Relaxed structures from a DFT study of an O vacancy near the interface of Al2O3 on GaN(0001)

They can include metastable forms and reference structures, such as a clean host or a free molecule. Learned potentials proposed many of the starting structures, and made any amorphous part.

A periodic cell (Al52Ga75H4N75O78, charge +1, net moment 1 μB), relaxed in HSE06:
284
Lattice="11.4785 0 0 -0.4415 11.47 0 -0.3313 -0.3754 23.6772" pbc="T T T"
N 2.54 3.991 0.039
N 0.801 10.082 0.029
N 8.761 2.456 0.13
N 7.882 5.492 0.069
N 6.551 0.17 0.24
N 0.347 1.682 0.198
N 10.972 4.769 0.182
N 4.76 6.27 0.195
N 6.971 8.555 0.162
N 3.921 9.368 0.204
N 1.701 7.054 0.259
N 10.057 7.831 0.257
N 9.17 10.891 0.267
Ga 5.169 1.474 0.673
Ga 2.168 2.191 0.695
Ga 7.373 3.733 0.695
Ga 4.317 4.466 0.747
Ga 2.55 10.625 0.74
Ga 10.491 2.991 0.804
Ga 1.258 5.233 0.809
Ga 9.594 6.015 0.819
Ga 6.571 6.751 0.787
Ga 3.49 7.576 0.833
Ga 0.349 8.347 0.819
Ga 5.684 9.827 0.841
Ga 10.978 11.329 0.795
Ga 8.313 0.723 0.853
Ga 8.704 9.08 0.869
N 5.194 1.434 2.662
N 2.123 2.194 2.667
N 10.514 2.959 2.743
N 7.406 3.719 2.686
N 4.315 4.48 2.709
N 1.247 5.25 2.747
N 6.542 6.777 2.742
N 2.55 10.613 2.705
N 10.966 11.363 2.737
N 8.299 0.682 2.778
N 9.626 6.01 2.763
N 3.447 7.554 2.764
N 0.364 8.317 2.758
N 8.737 9.08 2.796
N 5.66 9.845 2.772
Ga 3.441 0.926 3.337
Ga 5.646 3.207 3.331
Ga 6.518 0.175 3.365
Ga 0.369 1.683 3.361
Ga 8.736 2.471 3.377
Ga 2.562 3.963 3.365
Ga 10.957 4.741 3.388
Ga 7.853 5.491 3.365
Ga 4.771 6.262 3.36
Ga 1.683 7.033 3.394
Ga 10.072 7.797 3.392
Ga 6.971 8.559 3.404
Ga 3.879 9.346 3.372
Ga 0.805 10.096 3.394
Ga 9.191 10.871 3.389
N 6.525 0.162 5.314
N 3.432 0.919 5.299
N 0.359 1.676 5.32
N 8.746 2.453 5.331
N 5.648 3.211 5.294
N 2.549 3.964 5.324
N 10.954 4.732 5.341
N 7.859 5.501 5.317
N 4.765 6.27 5.317
N 1.673 7.019 5.342
N 10.075 7.79 5.342
N 6.976 8.569 5.347
N 3.876 9.33 5.323
N 0.793 10.081 5.34
N 9.193 10.863 5.336
Ga 8.296 0.66 5.948
Ga 5.196 1.431 5.934
Ga 7.412 3.722 5.945
Ga 4.319 4.483 5.931
Ga 6.536 6.776 5.947
Ga 2.114 2.183 5.972
Ga 10.517 2.948 5.972
Ga 1.233 5.239 5.99
Ga 9.623 6.005 5.963
Ga 3.435 7.543 5.958
Ga 0.359 8.295 5.99
Ga 8.755 9.073 5.962
Ga 5.642 9.848 5.952
Ga 2.557 10.605 5.954
Ga -0.521 11.364 5.974
N -0.069 -0.121 7.93
N 8.296 0.643 7.901
N 5.188 1.43 7.883
N 2.107 2.175 7.943
N 10.519 2.934 7.939
N 7.414 3.722 7.898
N 4.31 4.49 7.882
N 9.621 5.996 7.916
N 6.543 6.789 7.897
N 3.421 7.537 7.916
N 0.367 8.275 7.949
N 8.772 9.07 7.912
N 5.635 9.852 7.904
N 2.551 10.594 7.9
N 1.22 5.224 7.963
Ga 6.518 0.174 8.531
Ga 3.439 0.889 8.54
Ga 8.734 2.426 8.513
Ga 5.635 3.216 8.484
Ga 7.856 5.51 8.542
Ga 4.772 6.278 8.496
Ga 6.989 8.591 8.499
Ga 3.866 9.325 8.533
Ga 0.346 1.645 8.595
Ga 2.568 3.959 8.556
Ga 10.917 4.727 8.589
Ga 1.677 6.999 8.613
Ga 10.074 7.769 8.566
Ga 0.807 10.06 8.576
Ga 9.199 10.857 8.552
N 8.718 2.42 10.449
N 5.626 3.234 10.424
N 4.789 6.294 10.43
N 7.001 8.642 10.436
N 6.485 0.217 10.489
N 3.434 0.867 10.498
N 2.598 3.933 10.537
N 7.83 5.512 10.511
N 10.064 7.744 10.516
N 3.858 9.322 10.483
N 0.832 10.019 10.526
N 9.219 10.871 10.503
N 0.335 1.616 10.604
N 10.868 4.712 10.575
N 1.695 6.926 10.625
Ga 7.396 3.702 11.002
Ga 6.531 6.847 11.047
Ga 5.638 9.884 11.027
Ga 5.154 1.496 11.093
Ga 2.136 2.137 11.09
Ga 10.441 2.899 11.108
Ga 4.373 4.535 11.061
Ga 3.477 7.541 11.114
Ga 8.786 9.096 11.067
Ga 8.28 0.643 11.158
Ga 1.189 5.114 11.17
Ga 9.556 6.016 11.247
Ga 2.558 10.567 11.193
Ga -0.499 11.232 11.229
Ga 0.351 8.234 11.264
H 8.258 0.573 12.698
O 7.289 3.376 12.835
O 6.639 7.336 12.822
O 4.75 2.023 12.91
O 1.008 4.355 12.89
O 4.753 4.773 12.938
O 3.9 7.503 12.925
O 9.076 9.016 12.92
O 5.401 9.946 12.858
O 1.987 1.877 12.975
O 10.289 2.683 13.039
O -0.222 10.676 13.048
O 9.139 6.179 13.123
O 2.637 10.767 13.115
Al 0.483 2.505 13.706
Al 5.654 3.388 13.736
Al 8.186 7.677 13.65
Al 5.377 8.331 13.786
Al 8.656 2.908 13.885
Al 4.073 6.077 13.931
Al 4.241 10.747 13.94
Al 3.371 2.019 14.114
Al 10.424 9.424 14.144
Al 1.142 11.134 14.263
Al 1.183 4.861 14.509
O 0.253 0.999 14.815
O 8.515 1.362 14.769
O 6.995 8.632 14.808
Al 9.476 5.772 14.866
O 2.559 5.872 14.876
O 5.365 0.573 14.958
O 4.153 3.391 15.007
O 9.658 7.76 15.037
O 4.421 9.388 15.01
O 8.987 4.088 15.106
O 5.144 6.838 15.053
O 6.684 3.055 15.203
O 1.242 3.21 15.189
O -0.273 5.429 15.21
O 0.565 9.656 15.231
O 2.919 0.698 15.257
Al 10.045 0.669 15.345
O 9.35 10.409 15.26
Al 6.886 1.237 15.584
O 7.609 6.031 15.651
Al 7.845 9.746 15.902
Al 6.517 7.355 16.119
Al 7.504 4.314 16.262
Al 2.467 6.528 16.545
O 7.072 11.143 16.509
Al 4.348 0.864 16.557
Al 0.655 2.18 16.638
O 10.346 1.709 16.716
Al 4.302 3.909 16.73
O 2.649 8.255 16.662
Al 4.115 9.176 16.685
Al 9.529 7.794 16.852
Al 0.908 8.886 16.875
Al -0.205 5.359 17.016
O 9.661 6.075 17.133
O 0.801 6.806 17.064
O 7.912 8.402 17.059
O 6.046 1.495 17.189
O 5.907 4.532 17.329
O 3.735 2.38 17.413
O 5.34 8.036 17.361
O 0.287 3.742 17.527
O 3.196 5.199 17.455
O 10.676 8.922 17.495
O 3.977 10.764 17.462
O 8.549 3.945 17.749
O 1.373 1.247 17.931
Al 9.477 2.508 18.012
Al 7.056 0.414 18.057
O 1.536 9.762 18.421
O 8.486 1.182 18.656
Al 9.04 5.553 18.798
Al 1.493 -0.072 19.085
Al 5.085 7.683 19.084
Al 3.477 2.362 19.18
Al 5.927 4.669 19.156
Al 10.2 9.243 19.224
O 10.793 5.088 19.28
O 5.873 10.851 19.263
O -0.658 10.99 19.342
O 10.545 2.26 19.416
Al 0.337 3.516 19.38
Al 2.951 5.327 19.415
O 4.676 6.009 19.414
O 9.646 7.321 19.357
O 3.75 8.815 19.39
O 8.637 10.175 19.377
Al 4.065 10.651 19.365
O 2.196 3.632 19.47
O 1.71 6.643 19.535
Al 9.852 0.509 19.644
O 3.356 0.59 19.551
O 4.942 3.287 19.717
O 7.528 5.237 19.733
Al 1.959 8.455 19.675
Al -0.16 6.715 19.916
O 6.498 8.143 19.948
Al 7.076 9.749 19.898
O 0.162 8.524 20.133
O 1.587 -0.291 21.112
O 0.511 3.659 21.289
O 3.085 5.139 21.319
O 3.974 10.624 21.307
O 9.334 0.661 21.385
O 6.777 2.102 21.368
O 3.44 2.272 21.468
O 2.073 8.658 21.491
Al 5.308 2.968 21.621
O 8.988 3.88 21.594
O 5.823 4.79 21.602
O 10.803 6.269 21.605
Al 3.147 0.438 21.666
Al 7.604 5.138 21.709
O 4.837 7.65 21.744
O 10.012 9.269 21.705
O 7.224 9.79 21.661
Al 2.244 3.641 21.809
O 7.996 6.918 21.755
Al 0.496 9.602 21.757
Al 8.382 2.148 21.928
Al 6.635 8.086 21.905
Al 10.618 4.507 22.014
Al 4.497 5.907 22.022
Al 3.682 9.014 22.034
Al 9.622 7.519 22.09
Al 8.771 10.497 22.122
H 6.262 -0.244 22.899
H -0.018 1.286 22.857
H 1.375 6.703 22.919
N 3.101 0.513 23.637
N 5.274 2.86 23.66

A periodic cell (Al52Ga75H4N75O78), relaxed in HSE06:
284
Lattice="11.4785 0 0 -0.4415 11.47 0 -0.3313 -0.3754 23.6772" pbc="T T T"
N 7.857 5.498 0.042
N 0.791 10.087 0.044
N 8.737 2.457 0.122
N 2.523 4.004 0.063
N 10.951 4.783 0.124
N 6.535 0.17 0.239
N 0.333 1.686 0.198
N 4.745 6.267 0.179
N 6.957 8.557 0.154
N 3.898 9.361 0.185
N 1.679 7.06 0.257
N 10.039 7.833 0.296
N 9.152 10.895 0.283
Ga 5.155 1.482 0.673
Ga 2.155 2.196 0.699
Ga 7.349 3.74 0.679
Ga 4.306 4.465 0.748
Ga 2.542 10.626 0.746
Ga 10.474 3.007 0.778
Ga 1.224 5.238 0.799
Ga 9.573 6.002 0.804
Ga 6.555 6.751 0.776
Ga 3.475 7.572 0.826
Ga 0.338 8.354 0.838
Ga 5.661 9.826 0.83
Ga 10.963 11.336 0.805
Ga 8.295 0.73 0.859
Ga 8.68 9.088 0.887
N 5.184 1.436 2.665
N 2.112 2.195 2.671
N 10.501 2.965 2.727
N 7.395 3.724 2.678
N 4.306 4.483 2.711
N 1.228 5.255 2.741
N 6.532 6.782 2.735
N 2.54 10.616 2.709
N 10.953 11.367 2.744
N 8.288 0.685 2.784
N 9.612 6.009 2.753
N 3.436 7.557 2.76
N 0.352 8.323 2.771
N 8.722 9.087 2.809
N 5.647 9.848 2.765
Ga 3.431 0.929 3.345
Ga 5.639 3.208 3.334
Ga 6.507 0.178 3.372
Ga 0.354 1.689 3.363
Ga 8.725 2.478 3.376
Ga 2.549 3.968 3.361
Ga 10.942 4.743 3.389
Ga 7.841 5.493 3.365
Ga 4.764 6.265 3.358
Ga 1.672 7.035 3.395
Ga 10.057 7.796 3.393
Ga 6.957 8.562 3.41
Ga 3.868 9.351 3.377
Ga 0.796 10.104 3.405
Ga 9.179 10.877 3.407
N 6.521 0.168 5.32
N 3.426 0.918 5.304
N 0.349 1.675 5.321
N 8.741 2.456 5.331
N 5.646 3.209 5.295
N 2.544 3.966 5.318
N 10.943 4.734 5.341
N 7.852 5.503 5.317
N 4.764 6.275 5.311
N 1.667 7.026 5.341
N 10.064 7.793 5.342
N 3.87 9.344 5.327
N 0.786 10.089 5.346
N 6.97 8.574 5.352
N 9.187 10.866 5.354
Ga 4.319 4.484 5.925
Ga 3.437 7.551 5.95
Ga 8.291 0.666 5.967
Ga 5.188 1.432 5.95
Ga 2.107 2.182 5.974
Ga 10.511 2.947 5.979
Ga 7.408 3.724 5.958
Ga 1.227 5.243 5.984
Ga 9.614 6.011 5.974
Ga 6.534 6.781 5.955
Ga 0.346 8.305 5.991
Ga 8.75 9.075 5.985
Ga 5.638 9.855 5.965
Ga 2.543 10.61 5.981
Ga -0.524 11.365 6.002
N 8.297 0.65 7.92
N 5.178 1.43 7.897
N 2.101 2.172 7.934
N 10.522 2.929 7.939
N 7.417 3.723 7.909
N 4.321 4.492 7.869
N 1.221 5.232 7.95
N 9.614 6.004 7.925
N 6.549 6.797 7.9
N 3.438 7.553 7.894
N 0.353 8.287 7.939
N 8.774 9.067 7.936
N 5.64 9.865 7.912
N 2.53 10.6 7.929
N -0.508 11.342 7.958
Ga 8.742 2.433 8.542
Ga 5.637 3.212 8.506
Ga 2.577 3.954 8.529
Ga 4.776 6.281 8.488
Ga 6.986 8.599 8.526
Ga 3.869 9.342 8.537
Ga 6.516 0.186 8.561
Ga 3.426 0.9 8.58
Ga 0.35 1.641 8.623
Ga 10.91 4.725 8.575
Ga 7.85 5.513 8.565
Ga 1.685 7.031 8.567
Ga 10.085 7.769 8.61
Ga 0.792 10.041 8.647
Ga 9.199 10.858 8.583
N 5.633 3.228 10.437
N 4.8 6.298 10.412
N 6.49 0.241 10.511
N 3.404 0.885 10.536
N 8.746 2.437 10.48
N 2.614 3.937 10.486
N 7.821 5.516 10.532
N 1.729 6.98 10.523
N 6.998 8.656 10.461
N 3.862 9.355 10.475
N 9.22 10.867 10.532
N 0.342 1.602 10.616
N 10.882 4.718 10.551
N 10.09 7.734 10.565
N 0.799 9.954 10.617
Ga 7.395 3.699 11.044
Ga 1.239 5.181 10.979
Ga 10.483 2.905 11.14
Ga 4.38 4.537 11.059
Ga 6.521 6.86 11.081
Ga 3.498 7.564 11.064
Ga 8.795 9.088 11.094
Ga 5.631 9.915 11.066
Ga 8.287 0.655 11.178
Ga 5.136 1.501 11.172
Ga 2.123 2.174 11.166
Ga 2.532 10.57 11.213
Ga 9.548 6.007 11.27
Ga -0.502 11.227 11.294
Ga 0.38 8.124 11.43
H 8.333 0.621 12.72
O 1.14 4.943 12.812
O 6.59 7.402 12.847
O 7.31 3.345 12.867
O 4.782 4.775 12.911
O 3.911 7.527 12.868
O 9.08 8.984 12.948
O 5.309 10.037 12.877
O 4.736 1.942 12.959
O 1.844 2.371 13.002
O 10.41 2.986 13.09
O 9.062 6.168 13.143
O -0.292 10.717 13.133
O 2.529 10.8 13.101
Al 5.604 3.306 13.744
Al 8.14 7.684 13.681
Al 0.562 3.524 13.756
Al 0.873 6.388 13.797
Al 5.292 8.428 13.798
Al 8.729 2.928 13.887
Al 4.06 6.089 13.882
Al 4.137 10.943 13.963
Al 10.425 9.353 14.182
Al 1.117 11.079 14.325
Al 2.917 2.336 14.433
O 2.448 6.188 14.696
O 8.659 1.371 14.779
O -0.237 5.31 14.825
Al 9.394 5.775 14.911
O 6.952 8.655 14.855
O 5.554 0.51 15.017
O 4.14 3.556 14.989
O 4.276 9.464 14.98
O 5.068 6.878 15.069
O 9.627 7.702 15.098
O 3.097 0.691 15.188
O 6.67 3.012 15.22
O 8.969 4.077 15.153
O 0.62 9.498 15.176
O 0.454 0.719 15.267
O 1.418 3.087 15.289
O 9.373 10.346 15.282
Al 10.162 0.59 15.409
Al 7.028 1.219 15.606
O 7.544 6.002 15.672
Al 7.901 9.683 15.966
Al 6.48 7.351 16.123
Al 7.459 4.276 16.261
Al 2.494 6.547 16.423
Al 4.514 0.868 16.506
Al 0.686 2.055 16.639
Al -0.076 5.221 16.624
O 7.21 11.13 16.584
Al 4.319 3.966 16.71
Al 4.098 9.213 16.668
O 10.357 1.638 16.799
O 0.779 6.75 16.805
O 2.656 8.249 16.791
Al 0.918 8.849 16.837
O 9.775 5.874 16.935
Al 9.553 7.642 17.043
O 7.924 8.316 17.095
O 6.149 1.496 17.219
O 3.801 2.376 17.291
O 5.9 4.542 17.349
O 3.187 5.233 17.372
O 5.33 8.087 17.358
O 10.699 8.925 17.43
O 0.198 3.717 17.478
O 4.008 10.791 17.483
O 8.502 3.878 17.748
Al 9.491 2.489 18.032
Al 7.109 0.397 18.096
O 1.514 1.435 18.144
O 1.503 9.796 18.425
O 8.493 1.193 18.743
Al 9.056 5.387 18.7
Al 3.295 2.325 18.986
O 9.652 7.205 18.997
Al 5.059 7.697 19.067
Al 10.288 9.373 19.102
Al 1.548 -0.041 19.156
Al 5.88 4.646 19.179
Al 0.329 3.514 19.345
O 5.91 10.818 19.282
O -0.629 11.078 19.281
O 10.55 2.26 19.449
O 2.162 3.698 19.388
O 10.697 4.98 19.438
Al 2.913 5.35 19.369
O 4.632 6.023 19.389
O 1.634 6.654 19.434
O 3.728 8.826 19.428
O 8.693 10.15 19.387
Al 4.096 10.658 19.382
O 3.383 0.591 19.592
Al 1.914 8.459 19.64
Al 9.87 0.549 19.685
O 4.821 3.272 19.672
O 7.521 5.205 19.704
Al -0.237 6.685 19.829
O 6.48 8.12 19.945
Al 7.12 9.702 19.877
O 0.075 8.512 20.078
O 1.576 -0.3 21.12
O 6.734 2.1 21.349
O 0.528 3.643 21.293
O 3.038 5.165 21.302
O 3.964 10.621 21.331
O 9.33 0.656 21.412
O 3.399 2.284 21.535
O 5.793 4.783 21.538
O 2.019 8.64 21.463
Al 5.239 2.949 21.554
O 8.954 3.865 21.587
O 10.758 6.323 21.56
O 7.245 9.766 21.644
Al 3.146 0.454 21.675
Al 7.59 5.136 21.652
O 8.007 6.927 21.727
O 4.819 7.644 21.743
Al 2.231 3.655 21.838
O 10.026 9.272 21.761
Al 0.468 9.593 21.777
Al 8.34 2.148 21.92
Al 10.601 4.521 21.918
Al 6.621 8.079 21.895
Al 4.471 5.901 22
Al 3.644 8.999 22.007
Al 8.767 10.493 22.14
Al 9.612 7.536 22.151
H 6.242 -0.238 22.898
H -0.024 1.291 22.857
H 1.349 6.714 22.917
N 3.086 0.511 23.649
N 5.256 2.864 23.651

A periodic cell (Al52Ga75H4N75O78, charge -1, net moment 1 μB), relaxed in HSE06:
284
Lattice="11.4785 0 0 -0.4415 11.47 0 -0.3313 -0.3754 23.6772" pbc="T T T"
N 7.858 5.499 0.032
N 0.792 10.088 0.035
N 8.737 2.459 0.115
N 2.523 4.005 0.056
N 10.952 4.785 0.121
N 6.958 8.558 0.148
N 6.536 0.172 0.232
N 0.333 1.688 0.191
N 4.746 6.268 0.172
N 3.899 9.363 0.182
N 1.68 7.061 0.251
N 10.04 7.835 0.289
N 9.154 10.896 0.278
Ga 5.155 1.484 0.67
Ga 2.155 2.196 0.698
Ga 7.349 3.741 0.677
Ga 4.306 4.466 0.745
Ga 2.542 10.628 0.745
Ga 10.474 3.008 0.777
Ga 1.225 5.239 0.799
Ga 9.573 6.004 0.803
Ga 6.555 6.752 0.775
Ga 3.475 7.573 0.825
Ga 0.339 8.355 0.836
Ga 5.662 9.828 0.83
Ga 10.965 11.338 0.804
Ga 8.295 0.731 0.858
Ga 8.68 9.089 0.886
N 5.183 1.438 2.659
N 2.111 2.196 2.668
N 10.499 2.967 2.723
N 7.393 3.726 2.672
N 4.305 4.484 2.706
N 1.226 5.256 2.739
N 9.61 6.011 2.75
N 6.531 6.784 2.731
N 2.539 10.617 2.706
N 10.951 11.368 2.742
N 8.286 0.687 2.781
N 3.436 7.559 2.757
N 0.351 8.325 2.767
N 8.72 9.088 2.807
N 5.646 9.85 2.763
Ga 3.431 0.93 3.344
Ga 5.637 3.209 3.334
Ga 6.505 0.18 3.372
Ga 0.353 1.691 3.363
Ga 8.723 2.48 3.377
Ga 2.548 3.969 3.361
Ga 10.94 4.744 3.389
Ga 7.839 5.493 3.367
Ga 4.763 6.266 3.359
Ga 1.671 7.037 3.396
Ga 10.056 7.798 3.395
Ga 6.955 8.564 3.412
Ga 3.867 9.352 3.379
Ga 0.795 10.105 3.405
Ga 9.178 10.878 3.408
N 6.519 0.168 5.322
N 3.425 0.918 5.305
N 0.347 1.675 5.322
N 8.737 2.456 5.333
N 5.644 3.209 5.296
N 2.542 3.967 5.319
N 10.941 4.735 5.342
N 7.85 5.503 5.32
N 4.763 6.275 5.312
N 1.665 7.028 5.342
N 10.061 7.793 5.344
N 3.868 9.343 5.329
N 0.784 10.089 5.347
N 6.968 8.575 5.355
N 9.184 10.866 5.356
Ga 4.317 4.484 5.928
Ga 8.288 0.667 5.971
Ga 5.186 1.432 5.953
Ga 2.105 2.183 5.974
Ga 10.508 2.948 5.98
Ga 7.405 3.724 5.961
Ga 1.225 5.243 5.985
Ga 9.612 6.011 5.976
Ga 6.532 6.782 5.958
Ga 3.434 7.551 5.952
Ga 0.344 8.305 5.993
Ga 8.747 9.075 5.988
Ga 5.636 9.857 5.969
Ga 2.541 10.611 5.982
Ga 10.951 11.366 6.002
N 8.291 0.651 7.928
N 5.174 1.431 7.903
N 2.097 2.172 7.938
N 10.516 2.93 7.943
N 7.411 3.724 7.917
N 4.318 4.492 7.875
N 9.61 6.004 7.931
N 6.545 6.799 7.906
N 3.433 7.554 7.899
N 0.349 8.287 7.943
N 8.77 9.068 7.942
N 5.636 9.867 7.92
N 2.525 10.6 7.934
N 1.217 5.234 7.954
N -0.513 11.342 7.961
Ga 8.738 2.434 8.545
Ga 5.632 3.212 8.513
Ga 2.572 3.955 8.53
Ga 4.772 6.283 8.49
Ga 6.981 8.601 8.53
Ga 3.865 9.342 8.54
Ga 6.51 0.189 8.57
Ga 3.423 0.899 8.581
Ga 0.344 1.642 8.621
Ga 10.908 4.725 8.578
Ga 7.846 5.514 8.568
Ga 1.681 7.031 8.569
Ga 10.081 7.769 8.612
Ga 0.787 10.041 8.648
Ga 9.194 10.859 8.586
N 4.796 6.3 10.417
N 6.48 0.246 10.528
N 3.4 0.882 10.541
N 8.742 2.437 10.488
N 5.626 3.227 10.45
N 2.612 3.937 10.491
N 7.815 5.516 10.54
N 1.725 6.979 10.53
N 6.993 8.659 10.469
N 3.858 9.354 10.481
N 9.214 10.866 10.538
N 0.333 1.599 10.617
N 10.878 4.718 10.56
N 10.085 7.733 10.571
N 0.794 9.951 10.622
Ga 7.391 3.698 11.047
Ga 1.235 5.179 10.982
Ga 10.48 2.904 11.141
Ga 4.375 4.541 11.062
Ga 6.517 6.862 11.083
Ga 3.493 7.565 11.068
Ga 8.791 9.087 11.096
Ga 5.625 9.916 11.072
Ga 8.282 0.655 11.183
Ga 5.12 1.505 11.185
Ga 2.114 2.172 11.152
Ga 2.526 10.567 11.213
Ga 9.543 6.006 11.273
Ga -0.506 11.226 11.294
Ga 0.375 8.121 11.431
H 8.328 0.622 12.726
O 1.143 4.935 12.82
O 7.306 3.34 12.875
O 4.788 4.787 12.915
O 6.583 7.401 12.853
O 3.905 7.53 12.877
O 5.302 10.037 12.886
O 4.689 1.977 12.984
O 1.844 2.353 12.991
O 9.074 8.983 12.954
O 10.416 2.979 13.1
O -0.297 10.711 13.137
O 2.526 10.792 13.105
O 9.054 6.169 13.152
Al 0.58 3.501 13.749
Al 8.134 7.683 13.681
Al 5.607 3.325 13.753
Al 0.868 6.383 13.8
Al 5.288 8.427 13.801
Al 8.734 2.928 13.889
Al 4.056 6.091 13.888
Al 4.127 10.935 13.977
Al 10.424 9.345 14.183
Al 1.115 11.073 14.319
Al 2.967 2.325 14.384
O 2.444 6.188 14.702
O 8.664 1.372 14.783
O -0.242 5.319 14.834
Al 9.394 5.777 14.914
O 6.95 8.655 14.859
O 5.563 0.51 15.01
O 4.148 3.573 14.994
O 4.275 9.46 14.99
O 5.065 6.878 15.075
O 9.624 7.706 15.105
O 3.117 0.686 15.179
O 6.67 3.012 15.227
O 8.966 4.079 15.154
O 0.621 9.496 15.18
O 0.463 0.716 15.262
O 1.446 3.076 15.275
O 9.376 10.346 15.284
Al 10.17 0.59 15.403
Al 7.033 1.218 15.605
O 7.541 6.002 15.679
Al 7.904 9.682 15.966
Al 6.479 7.352 16.126
Al 7.459 4.276 16.267
Al 2.492 6.546 16.427
Al 4.52 0.869 16.505
Al 0.705 2.057 16.624
Al -0.079 5.226 16.627
O 7.211 11.128 16.582
Al 4.319 3.968 16.715
Al 4.097 9.212 16.677
O 10.37 1.643 16.789
O 0.777 6.753 16.815
O 2.656 8.247 16.794
Al 0.918 8.85 16.839
O 9.771 5.877 16.937
Al 9.553 7.645 17.047
O 7.924 8.318 17.098
O 6.154 1.494 17.217
O 3.807 2.375 17.292
O 5.902 4.541 17.355
O 3.189 5.236 17.374
O 5.332 8.087 17.362
O 10.698 8.929 17.431
O 0.207 3.717 17.466
O 4.013 10.793 17.482
O 8.508 3.877 17.747
Al 9.503 2.49 18.021
Al 7.116 0.396 18.094
O 1.518 1.432 18.134
O 1.505 9.798 18.419
O 8.502 1.195 18.73
Al 9.059 5.389 18.697
Al 3.305 2.327 18.989
O 9.654 7.21 18.995
Al 5.061 7.698 19.07
Al 10.288 9.373 19.105
Al 1.551 -0.04 19.151
Al 5.883 4.65 19.188
Al 0.335 3.517 19.337
O 5.915 10.821 19.279
O -0.627 11.078 19.276
O 10.558 2.262 19.44
O 2.165 3.699 19.376
O 10.706 4.986 19.416
Al 2.916 5.351 19.368
O 4.635 6.025 19.386
O 1.641 6.656 19.432
O 3.731 8.83 19.416
O 8.692 10.153 19.373
Al 4.1 10.662 19.381
O 3.387 0.591 19.584
Al 1.919 8.462 19.637
Al 9.875 0.551 19.679
O 4.824 3.273 19.669
O 7.527 5.21 19.698
Al -0.232 6.687 19.823
O 6.486 8.122 19.941
Al 7.125 9.703 19.874
O 0.081 8.512 20.071
O 1.579 -0.3 21.109
O 6.739 2.106 21.334
O 0.53 3.651 21.282
O 3.042 5.163 21.294
O 3.966 10.621 21.323
O 9.331 0.658 21.402
O 3.395 2.284 21.52
O 5.797 4.788 21.522
O 2.024 8.644 21.456
Al 5.242 2.949 21.556
O 8.96 3.867 21.576
O 10.758 6.323 21.55
O 7.25 9.768 21.638
Al 3.146 0.454 21.674
Al 7.595 5.14 21.654
O 8.009 6.931 21.719
O 4.82 7.647 21.731
O 10.026 9.275 21.745
Al 2.232 3.655 21.838
Al 0.472 9.596 21.775
Al 8.342 2.151 21.916
Al 10.604 4.522 21.922
Al 6.624 8.081 21.895
Al 4.473 5.903 21.997
Al 3.647 9.002 22.009
Al 9.614 7.538 22.147
Al 8.771 10.496 22.139
H -0.024 1.292 22.849
H 6.244 -0.238 22.891
H 1.35 6.714 22.91
N 3.087 0.511 23.64
N 5.256 2.866 23.636
